Relaxed structures from a DFT study of a neutral In atom on Al's site in clean AlN(11-20)

They can include metastable forms, forms that only their symmetry keeps from distorting, and reference structures, such as a clean host or a free molecule. Many lattices were held, and may come from another functional. Learned potentials proposed many of the starting structures, and made any amorphous part.

A slab (63 Al, 16 H, 1 In and 64 N atoms), relaxed in r2SCAN+rVV10 with the first 32 atoms held:
144
Lattice="10.7519 0 0 0 9.9456 0 0 0 25" pbc="T T F"
H 1.041 1.994 6
H 6.417 1.994 6
H 4.335 4.48 6
H 9.71 4.48 6
H 1.041 6.966 6
H 6.417 6.966 6
H 4.335 9.453 6
H 9.71 9.453 6
H 4.064 2.213 6.469
H 9.44 2.213 6.469
H 1.312 4.699 6.469
H 6.688 4.699 6.469
H 4.064 7.186 6.469
H 9.44 7.186 6.469
H 1.312 9.672 6.469
H 6.688 9.672 6.469
Al 3.584 0 7.3
Al 8.96 0 7.3
N 3.584 1.898 7.3
N 8.96 1.898 7.3
Al 1.792 2.486 7.3
Al 7.168 2.486 7.3
N 1.792 4.385 7.3
N 7.168 4.385 7.3
Al 3.584 4.973 7.3
Al 8.96 4.973 7.3
N 3.584 6.871 7.3
N 8.96 6.871 7.3
Al 1.792 7.459 7.3
Al 7.168 7.459 7.3
N 1.792 9.357 7.3
N 7.168 9.357 7.3
Al 0.871 0.026 8.84
Al 6.247 0.026 8.84
Al 4.504 2.513 8.84
Al 9.88 2.513 8.84
Al 0.872 4.999 8.841
Al 6.248 4.999 8.841
Al 4.504 7.485 8.842
Al 9.88 7.485 8.841
N 0.91 1.914 8.863
N 6.286 1.914 8.863
N 4.465 4.401 8.865
N 9.842 4.401 8.863
N 0.911 6.887 8.865
N 6.286 6.887 8.865
N 4.465 9.373 8.864
N 9.842 9.373 8.863
Al 3.576 0.021 10.403
Al 8.952 0.021 10.403
N 3.59 1.918 10.385
N 8.966 1.918 10.385
Al 1.799 2.508 10.402
Al 7.175 2.508 10.402
N 1.786 4.405 10.387
N 7.161 4.405 10.387
Al 3.577 4.994 10.408
Al 8.953 4.994 10.403
N 3.591 6.891 10.392
N 8.966 6.891 10.388
Al 1.799 7.481 10.405
Al 7.175 7.481 10.407
N 1.786 9.377 10.386
N 7.162 9.377 10.386
Al 0.892 0.021 11.941
Al 6.268 0.02 11.941
N 0.898 1.918 11.948
N 6.274 1.917 11.947
Al 4.484 2.508 11.94
Al 9.858 2.507 11.94
N 9.854 4.405 11.949
Al 0.894 4.993 11.943
Al 6.268 4.994 11.944
Al 4.483 7.479 11.949
Al 9.859 7.48 11.945
N 4.477 4.405 11.958
N 0.9 6.891 11.954
N 6.275 6.891 11.958
N 4.477 9.376 11.95
N 9.852 9.377 11.95
Al 3.582 0.019 13.5
Al 8.955 0.018 13.5
N 3.586 1.917 13.489
N 8.957 1.916 13.49
Al 1.795 2.505 13.499
Al 7.167 2.509 13.499
N 1.798 4.402 13.491
N 7.162 4.407 13.494
Al 3.587 4.99 13.516
Al 8.956 4.991 13.501
N 3.589 6.887 13.506
N 8.961 6.888 13.497
Al 1.797 7.479 13.505
Al 7.169 7.475 13.513
N 1.792 9.375 13.49
N 7.165 9.371 13.491
Al 0.888 0.014 15.03
Al 6.261 0.017 15.027
N 0.902 1.913 15.045
N 6.273 1.91 15.04
Al 4.484 2.51 15.031
Al 9.862 2.503 15.029
N 9.863 4.403 15.04
Al 0.897 4.993 15.029
Al 9.864 7.475 15.038
N 9.846 9.372 15.049
N 4.472 4.41 15.084
Al 6.271 4.993 15.053
N 0.911 6.891 15.058
N 6.285 6.893 15.08
Al 4.488 7.468 15.053
N 4.468 9.367 15.051
N 7.225 4.349 16.536
Al 3.557 0.016 16.621
Al 8.953 0.005 16.641
N 3.566 1.896 16.569
N 8.967 1.893 16.599
Al 1.797 2.497 16.634
Al 7.184 2.478 16.622
N 1.778 4.391 16.597
Al 8.967 4.973 16.626
N 3.603 6.871 16.644
N 8.96 6.873 16.611
N 1.786 9.351 16.598
N 7.168 9.384 16.595
Al 3.563 4.966 16.688
Al 1.808 7.456 16.656
Al 7.187 7.49 16.664
Al 0.738 0.106 17.957
Al 6.12 0.113 17.969
Al 4.577 2.53 17.98
Al 10.016 2.588 17.956
Al 0.741 5.072 17.974
Al 4.624 7.64 17.988
Al 10.018 7.565 17.968
N 0.899 1.873 18.128
N 6.262 1.897 18.127
N 9.849 4.358 18.14
N 0.897 6.841 18.145
N 9.856 9.333 18.135
N 4.45 9.408 18.137
N 6.309 7.065 18.246
N 4.269 4.27 18.26
In 6.203 5.007 18.295

A slab (63 Al, 16 H, 1 In and 64 N atoms), relaxed in r2SCAN+rVV10 with the first 32 atoms held:
144
Lattice="10.7519 0 0 0 9.9456 0 0 0 25" pbc="T T F"
H 1.041 1.994 6
H 6.417 1.994 6
H 4.335 4.48 6
H 9.71 4.48 6
H 1.041 6.966 6
H 6.417 6.966 6
H 4.335 9.453 6
H 9.71 9.453 6
H 4.064 2.213 6.469
H 9.44 2.213 6.469
H 1.312 4.699 6.469
H 6.688 4.699 6.469
H 4.064 7.186 6.469
H 9.44 7.186 6.469
H 1.312 9.672 6.469
H 6.688 9.672 6.469
Al 3.584 0 7.3
Al 8.96 0 7.3
N 3.584 1.898 7.3
N 8.96 1.898 7.3
Al 1.792 2.486 7.3
Al 7.168 2.486 7.3
N 1.792 4.385 7.3
N 7.168 4.385 7.3
Al 3.584 4.973 7.3
Al 8.96 4.973 7.3
N 3.584 6.871 7.3
N 8.96 6.871 7.3
Al 1.792 7.459 7.3
Al 7.168 7.459 7.3
N 1.792 9.357 7.3
N 7.168 9.357 7.3
Al 0.871 0.025 8.84
Al 6.248 0.025 8.841
Al 4.504 2.512 8.84
Al 9.88 2.512 8.842
Al 0.872 4.999 8.841
Al 6.248 4.999 8.842
Al 4.504 7.485 8.84
Al 9.879 7.485 8.842
N 0.909 1.913 8.862
N 6.286 1.913 8.86
N 4.466 4.4 8.863
N 9.841 4.4 8.866
N 0.91 6.887 8.863
N 6.286 6.887 8.864
N 4.466 9.373 8.863
N 9.841 9.373 8.865
Al 3.577 0.021 10.403
Al 8.951 0.02 10.406
N 3.589 1.917 10.384
N 8.966 1.917 10.389
Al 1.798 2.506 10.402
Al 7.176 2.507 10.398
N 1.785 4.403 10.387
N 7.163 4.404 10.389
Al 3.577 4.993 10.403
Al 8.953 4.993 10.407
N 3.59 6.89 10.386
N 8.966 6.889 10.39
Al 1.799 7.48 10.403
Al 7.175 7.479 10.406
N 1.785 9.376 10.386
N 7.162 9.375 10.388
Al 0.89 0.018 11.941
Al 6.271 0.02 11.946
N 0.893 1.916 11.947
N 6.279 1.918 11.938
Al 4.485 2.503 11.939
Al 9.856 2.504 11.948
N 4.479 4.401 11.949
Al 0.891 4.992 11.941
Al 6.27 4.99 11.947
N 0.896 6.888 11.949
Al 4.484 7.478 11.941
Al 9.857 7.477 11.948
N 9.85 4.402 11.958
N 6.276 6.887 11.954
N 4.478 9.376 11.951
N 9.849 9.376 11.956
Al 3.578 0.017 13.5
Al 8.956 0.017 13.512
N 3.575 1.913 13.481
N 8.964 1.918 13.512
Al 1.796 2.503 13.492
Al 7.166 2.501 13.494
N 1.79 4.4 13.491
N 7.165 4.403 13.509
Al 3.583 4.988 13.498
Al 8.958 4.986 13.514
N 3.584 6.883 13.488
N 8.962 6.881 13.503
Al 1.793 7.473 13.499
Al 7.173 7.478 13.503
N 1.787 9.369 13.489
N 7.17 9.366 13.495
Al 0.888 0.013 15.031
N 0.931 1.913 15.049
N 6.217 1.861 14.96
Al 4.473 2.499 15.023
Al 9.892 2.499 15.047
N 4.482 4.4 15.047
Al 0.895 4.984 15.036
Al 6.266 5.023 15.042
Al 4.477 7.473 15.032
Al 9.864 7.475 15.041
Al 6.254 9.931 15.039
N 9.846 4.404 15.074
N 0.904 6.882 15.051
N 6.28 6.921 15.063
N 4.455 9.362 15.054
N 9.846 9.364 15.057
Al 3.56 0.004 16.637
N 9.154 1.83 16.649
N 3.612 1.901 16.611
Al 1.834 2.478 16.641
N 1.801 4.372 16.598
N 7.169 4.578 16.645
Al 3.579 4.956 16.635
N 3.577 6.846 16.586
N 8.976 6.913 16.634
Al 1.808 7.461 16.635
N 1.783 9.356 16.591
Al 8.976 5.02 16.672
Al 7.174 7.478 16.676
N 7.155 9.397 16.656
Al 8.984 9.907 16.682
In 7.166 2.462 16.798
Al 0.777 0.106 17.984
Al 10.126 2.592 18.005
Al 0.771 5.074 17.968
Al 6.081 5.161 18.008
Al 4.573 7.552 17.969
Al 10.054 7.566 17.995
Al 6.045 0.018 18.07
Al 4.571 2.566 18.069
N 4.486 4.356 18.136
N 9.887 4.355 18.146
N 0.932 6.837 18.14
N 4.383 9.301 18.146
N 1.003 1.87 18.184
N 6.24 6.925 18.186
N 9.899 9.326 18.181
N 6.122 1.756 18.481

A slab (63 Al, 16 H, 1 In and 64 N atoms), relaxed in r2SCAN+rVV10 with the first 32 atoms held:
144
Lattice="10.7519 0 0 0 9.9456 0 0 0 25" pbc="T T F"
H 1.041 1.994 6
H 6.417 1.994 6
H 4.335 4.48 6
H 9.71 4.48 6
H 1.041 6.966 6
H 6.417 6.966 6
H 4.335 9.453 6
H 9.71 9.453 6
H 4.064 2.213 6.469
H 9.44 2.213 6.469
H 1.312 4.699 6.469
H 6.688 4.699 6.469
H 4.064 7.186 6.469
H 9.44 7.186 6.469
H 1.312 9.672 6.469
H 6.688 9.672 6.469
Al 3.584 0 7.3
Al 8.96 0 7.3
N 3.584 1.898 7.3
N 8.96 1.898 7.3
Al 1.792 2.486 7.3
Al 7.168 2.486 7.3
N 1.792 4.385 7.3
N 7.168 4.385 7.3
Al 3.584 4.973 7.3
Al 8.96 4.973 7.3
N 3.584 6.871 7.3
N 8.96 6.871 7.3
Al 1.792 7.459 7.3
Al 7.168 7.459 7.3
N 1.792 9.357 7.3
N 7.168 9.357 7.3
Al 0.872 0.026 8.842
Al 6.247 0.024 8.841
Al 4.504 2.511 8.841
Al 9.88 2.512 8.843
Al 0.873 4.998 8.84
Al 6.245 5.001 8.83
Al 4.503 7.486 8.843
Al 9.88 7.485 8.843
N 0.91 1.914 8.865
N 6.286 1.911 8.862
N 4.465 4.4 8.863
N 9.844 4.4 8.862
N 0.911 6.887 8.866
N 6.285 6.889 8.864
N 4.464 9.373 8.865
N 9.841 9.373 8.866
Al 3.576 0.021 10.407
Al 8.951 0.02 10.408
N 3.591 1.918 10.389
N 8.965 1.918 10.393
Al 1.8 2.506 10.406
Al 7.173 2.508 10.402
N 1.791 4.403 10.385
N 7.161 4.403 10.36
Al 3.579 4.993 10.405
Al 8.953 4.991 10.4
N 3.592 6.889 10.392
N 8.966 6.889 10.391
Al 1.8 7.481 10.406
Al 7.175 7.479 10.405
N 1.786 9.376 10.39
N 7.161 9.374 10.388
Al 0.891 0.017 11.946
Al 6.262 0.021 11.939
N 6.266 1.907 11.944
Al 4.48 2.506 11.948
Al 9.863 2.505 11.948
N 9.87 4.402 11.937
Al 0.893 4.994 11.933
Al 6.276 4.991 11.911
Al 9.859 7.477 11.948
N 0.9 1.912 11.953
N 4.476 4.408 11.962
N 0.9 6.891 11.954
N 6.279 6.892 11.963
Al 4.482 7.474 11.952
N 4.473 9.37 11.956
N 9.852 9.372 11.956
N 7.259 4.332 13.35
Al 3.569 0.019 13.501
Al 8.972 0.018 13.515
N 3.572 1.904 13.488
N 8.984 1.904 13.51
Al 1.784 2.503 13.51
Al 7.186 2.461 13.492
N 1.754 4.4 13.493
Al 3.538 4.986 13.501
Al 8.992 4.986 13.491
N 3.583 6.888 13.508
N 8.958 6.888 13.506
Al 1.785 7.473 13.513
Al 7.18 7.524 13.5
N 1.781 9.37 13.503
N 7.172 9.415 13.496
Al 0.886 0.015 15.049
Al 4.463 7.524 15.047
Al 6.268 0.018 15.061
N 0.905 1.917 15.071
N 6.287 1.944 15.086
Al 4.449 2.456 15.053
Al 9.858 2.502 15.064
N 4.279 4.327 15.071
N 9.827 4.405 15.087
Al 0.88 4.981 15.058
In 6.279 4.967 15.083
N 0.898 6.882 15.067
N 6.285 7.091 15.081
Al 9.853 7.467 15.058
N 4.452 9.416 15.067
N 9.841 9.368 15.076
N 3.574 1.887 16.642
N 8.985 1.892 16.648
N 1.764 4.38 16.639
N 3.58 6.866 16.604
N 8.958 6.87 16.642
N 1.782 9.352 16.615
Al 3.555 0.004 16.673
Al 8.961 0.005 16.682
Al 7.196 2.446 16.735
Al 1.8 2.485 16.673
Al 3.534 4.969 16.676
Al 8.985 4.97 16.734
Al 1.8 7.46 16.656
Al 7.19 7.509 16.699
N 7.172 9.397 16.652
N 7.257 4.316 16.858
Al 0.745 0.092 17.989
Al 6.087 0.089 18.011
Al 4.629 2.592 17.991
Al 10.041 2.588 18.01
Al 0.763 5.082 18.018
Al 4.623 7.55 17.972
Al 10.028 7.561 17.994
Al 6.116 5.078 18.074
N 6.244 1.847 18.201
N 0.915 1.855 18.169
N 4.468 4.365 18.157
N 9.899 4.354 18.215
N 0.914 6.852 18.161
N 6.264 6.854 18.162
N 4.455 9.311 18.154
N 9.861 9.325 18.17

A slab (63 Al, 16 H, 1 In and 64 N atoms), relaxed in r2SCAN+rVV10 with the first 32 atoms held:
144
Lattice="10.7519 0 0 0 9.9456 0 0 0 25" pbc="T T F"
H 1.041 1.994 6
H 6.417 1.994 6
H 4.335 4.48 6
H 9.71 4.48 6
H 1.041 6.966 6
H 6.417 6.966 6
H 4.335 9.453 6
H 9.71 9.453 6
H 4.064 2.213 6.469
H 9.44 2.213 6.469
H 1.312 4.699 6.469
H 6.688 4.699 6.469
H 4.064 7.186 6.469
H 9.44 7.186 6.469
H 1.312 9.672 6.469
H 6.688 9.672 6.469
Al 3.584 0 7.3
Al 8.96 0 7.3
N 3.584 1.898 7.3
N 8.96 1.898 7.3
Al 1.792 2.486 7.3
Al 7.168 2.486 7.3
N 1.792 4.385 7.3
N 7.168 4.385 7.3
Al 3.584 4.973 7.3
Al 8.96 4.973 7.3
N 3.584 6.871 7.3
N 8.96 6.871 7.3
Al 1.792 7.459 7.3
Al 7.168 7.459 7.3
N 1.792 9.357 7.3
N 7.168 9.357 7.3
Al 0.871 0.024 8.843
Al 6.249 0.025 8.839
N 6.285 1.912 8.841
Al 4.504 2.511 8.838
Al 9.878 2.512 8.842
Al 0.87 4.999 8.843
Al 6.247 4.999 8.841
Al 4.504 7.484 8.844
Al 9.879 7.485 8.844
N 0.905 1.914 8.862
N 4.465 4.4 8.867
N 9.839 4.4 8.869
N 0.91 6.887 8.866
N 6.287 6.884 8.864
N 4.466 9.373 8.868
N 9.84 9.374 8.866
Al 3.572 0.021 10.407
Al 8.956 0.021 10.411
N 3.572 1.917 10.373
N 8.968 1.923 10.4
Al 1.798 2.509 10.396
Al 7.168 2.505 10.374
N 1.783 4.406 10.392
N 7.157 4.407 10.399
Al 3.575 4.993 10.408
Al 8.954 4.99 10.415
N 3.589 6.887 10.391
N 8.969 6.885 10.395
Al 1.799 7.478 10.409
Al 7.18 7.482 10.4
N 1.784 9.373 10.39
N 7.17 9.367 10.38
N 6.184 1.848 11.806
Al 4.45 2.504 11.929
Al 9.904 2.504 11.944
Al 6.258 5.041 11.938
Al 9.87 7.48 11.945
N 9.864 9.366 11.948
Al 6.252 9.923 11.93
Al 0.901 0.02 11.952
N 0.935 1.917 11.952
N 4.478 4.406 11.962
N 9.854 4.406 11.97
Al 0.9 4.991 11.957
N 0.908 6.887 11.964
N 6.268 6.931 11.952
Al 4.467 7.481 11.954
N 4.453 9.367 11.964
Al 3.58 0.018 13.525
N 9.159 1.844 13.517
N 3.599 1.919 13.521
Al 1.802 2.499 13.526
In 7.167 2.49 13.54
N 1.793 4.397 13.514
N 7.165 4.608 13.517
Al 3.586 4.985 13.524
Al 8.984 5.039 13.523
N 3.585 6.881 13.514
N 8.982 6.929 13.514
Al 1.794 7.476 13.523
Al 7.17 7.478 13.526
N 1.786 9.376 13.515
N 7.166 9.399 13.521
Al 8.997 9.92 13.525
Al 0.901 0.016 15.071
N 0.945 1.916 15.102
Al 4.449 2.498 15.105
Al 9.909 2.5 15.081
N 4.471 4.404 15.085
N 9.849 4.404 15.075
Al 0.9 4.986 15.063
Al 6.254 5.04 15.085
N 0.915 6.885 15.081
N 6.273 6.933 15.099
Al 4.467 7.476 15.066
Al 9.873 7.477 15.073
N 4.444 9.364 15.084
N 9.859 9.365 15.1
Al 6.247 9.915 15.102
N 6.186 1.843 15.272
N 8.96 1.902 16.637
N 1.79 4.385 16.641
N 7.162 4.385 16.636
N 3.584 6.867 16.642
N 8.962 6.866 16.635
N 1.789 9.353 16.645
Al 3.567 0.001 16.689
Al 8.949 0.003 16.684
N 3.571 1.896 16.679
Al 1.805 2.49 16.707
Al 7.174 2.485 16.749
Al 3.571 4.972 16.687
Al 8.945 4.972 16.673
Al 1.805 7.459 16.683
Al 7.186 7.466 16.698
N 7.173 9.352 16.668
Al 0.733 0.1 18.004
Al 6.118 0.109 18.025
Al 4.644 2.581 18.029
Al 10.009 2.587 18.008
Al 0.731 5.077 17.996
Al 6.113 5.072 18.007
Al 4.644 7.56 17.997
Al 10.014 7.562 17.998
N 0.888 1.868 18.186
N 4.48 4.352 18.172
N 9.849 4.355 18.165
N 0.895 6.842 18.17
N 6.275 6.837 18.18
N 4.484 9.327 18.17
N 9.852 9.328 18.176
N 6.284 1.874 18.254

A slab (63 Al, 16 H, 1 In and 64 N atoms), relaxed in r2SCAN+rVV10 with the first 32 atoms held:
144
Lattice="10.7519 0 0 0 9.9456 0 0 0 25" pbc="T T F"
H 1.041 1.994 6
H 6.417 1.994 6
H 4.335 4.48 6
H 9.71 4.48 6
H 1.041 6.966 6
H 6.417 6.966 6
H 4.335 9.453 6
H 9.71 9.453 6
H 4.064 2.213 6.469
H 9.44 2.213 6.469
H 1.312 4.699 6.469
H 6.688 4.699 6.469
H 4.064 7.186 6.469
H 9.44 7.186 6.469
H 1.312 9.672 6.469
H 6.688 9.672 6.469
Al 3.584 0 7.3
Al 8.96 0 7.3
N 3.584 1.898 7.3
N 8.96 1.898 7.3
Al 1.792 2.486 7.3
Al 7.168 2.486 7.3
N 1.792 4.385 7.3
N 7.168 4.385 7.3
Al 3.584 4.973 7.3
Al 8.96 4.973 7.3
N 3.584 6.871 7.3
N 8.96 6.871 7.3
Al 1.792 7.459 7.3
Al 7.168 7.459 7.3
N 1.792 9.357 7.3
N 7.168 9.357 7.3
Al 0.871 0.024 8.844
Al 6.241 0.027 8.836
Al 4.5 2.513 8.847
Al 9.885 2.513 8.842
N 9.861 4.401 8.85
Al 0.871 5.003 8.834
Al 6.25 5 8.817
Al 9.88 7.486 8.844
N 0.912 1.91 8.865
N 6.276 1.903 8.856
N 4.46 4.407 8.877
N 0.912 6.891 8.868
N 6.288 6.893 8.876
Al 4.5 7.482 8.85
N 4.46 9.368 8.87
N 9.841 9.371 8.866
N 7.251 4.336 10.241
Al 3.563 0.025 10.404
Al 8.967 0.025 10.414
N 3.576 1.909 10.383
N 8.988 1.91 10.399
Al 1.788 2.509 10.412
Al 7.19 2.466 10.389
N 1.748 4.405 10.388
Al 3.528 4.992 10.405
Al 8.984 4.992 10.389
N 3.586 6.894 10.406
N 8.963 6.894 10.398
Al 1.789 7.481 10.417
Al 7.184 7.532 10.4
N 1.775 9.375 10.399
N 7.167 9.419 10.388
Al 0.89 0.022 11.962
Al 6.267 0.023 11.965
N 0.901 1.922 11.972
N 6.274 1.944 11.976
Al 4.442 2.465 11.964
Al 9.858 2.509 11.965
N 4.275 4.334 11.974
N 9.837 4.411 11.976
Al 0.883 4.991 11.966
In 6.266 4.983 11.972
N 0.895 6.889 11.971
N 6.274 7.101 11.976
Al 4.455 7.532 11.963
Al 9.853 7.477 11.964
N 4.454 9.421 11.97
N 9.85 9.374 11.972
Al 3.569 0.023 13.54
Al 8.972 0.023 13.533
N 3.571 1.909 13.541
N 8.982 1.909 13.526
Al 1.783 2.508 13.536
N 1.752 4.405 13.539
Al 3.535 4.991 13.548
N 3.582 6.893 13.515
N 8.958 6.894 13.526
Al 1.784 7.479 13.528
N 1.78 9.375 13.52
N 7.171 9.42 13.539
Al 7.184 2.465 13.567
Al 8.99 4.992 13.568
Al 7.179 7.53 13.554
N 7.257 4.335 13.701
Al 0.888 0.019 15.068
Al 6.259 0.023 15.085
N 0.904 1.917 15.092
N 6.271 1.911 15.113
Al 4.482 2.508 15.072
Al 9.863 2.509 15.077
N 4.469 4.412 15.087
N 9.863 4.408 15.12
Al 0.889 4.996 15.089
Al 6.274 4.991 15.128
N 0.904 6.896 15.088
N 6.284 6.896 15.09
Al 4.483 7.475 15.064
Al 9.859 7.48 15.075
N 4.466 9.374 15.085
N 9.844 9.377 15.091
N 3.584 1.907 16.643
N 8.958 1.907 16.647
N 1.796 4.391 16.65
N 3.584 6.876 16.636
N 8.958 6.876 16.647
N 1.79 9.364 16.636
Al 3.568 0.011 16.679
Al 8.944 0.01 16.686
Al 1.805 2.494 16.684
Al 7.177 2.496 16.705
N 7.165 4.392 16.698
Al 3.572 4.981 16.691
Al 8.947 4.979 16.706
Al 1.805 7.47 16.68
Al 7.178 7.467 16.695
N 7.164 9.362 16.651
Al 0.737 0.109 17.998
Al 6.106 0.106 18.009
Al 4.635 2.594 18.008
Al 10.018 2.596 18.007
Al 0.742 5.082 18.01
Al 6.106 5.086 18.042
Al 4.631 7.572 17.998
Al 10.018 7.57 18.001
N 0.9 1.875 18.174
N 6.267 1.872 18.19
N 4.471 4.362 18.186
N 9.861 4.363 18.192
N 0.9 6.851 18.171
N 6.264 6.857 18.185
N 4.468 9.338 18.171
N 9.855 9.337 18.173
